Relaxed structures from a DFT study of gaseous Al(SiH3)3; name: tris(silyl)aluminium

They can include metastable forms and fragments. An ion may have rearranged or come apart. Learned potentials proposed many of the starting structures.

The neutral form of Al(SiH3)3 (1 Al, 9 H and 3 Si atoms, singlet), relaxed in ωB97X-D3(BJ):
13
pbc="F F F"
Al 0.012 0.003 0.023
Si -1.642 0.425 1.768
H -1.053 0.847 3.07
H -2.593 1.491 1.336
H -2.45 -0.805 2.018
Si -0.75 -0.708 -2.185
H -2.186 -0.4 -2.441
H 0.05 -0.089 -3.281
H -0.585 -2.187 -2.303
Si 2.401 0.286 0.433
H 2.793 -0.088 1.822
H 3.247 -0.502 -0.507
H 2.757 1.725 0.248

The cation of Al(SiH3)3 (1 Al, 9 H and 3 Si atoms, charge +1, doublet), relaxed in ωB97X-D3(BJ):
13
pbc="F F F"
Al -0.309 0.09 0.352
Si -1.955 0.469 2.109
H -1.259 1.119 3.243
H -3.011 1.332 1.53
H -2.478 -0.87 2.474
Si -0.231 -0.543 -2.115
H -1.576 -0.142 -2.596
H 0.872 0.19 -2.769
H -0.023 -2.008 -2.06
Si 2.211 0.076 -0.014
H 2.739 -0.126 1.357
H 2.558 -1.016 -0.946
H 2.461 1.428 -0.563

The anion of Al(SiH3)3 (1 Al, 9 H and 3 Si atoms, charge -1, doublet), relaxed in ωB97X-D3(BJ):
13
pbc="F F F"
Al -0.027 -0.069 -0.805
Si -0.816 -2.18 0.159
H -0.831 -2.287 1.663
H -0.024 -3.39 -0.257
H -2.228 -2.537 -0.219
Si -1.493 1.787 -0.16
H -2.931 1.604 -0.565
H -1.123 3.113 -0.77
H -1.594 2.109 1.31
Si 2.305 0.376 -0.196
H 2.614 0.548 1.27
H 2.879 1.624 -0.811
H 3.27 -0.699 -0.621
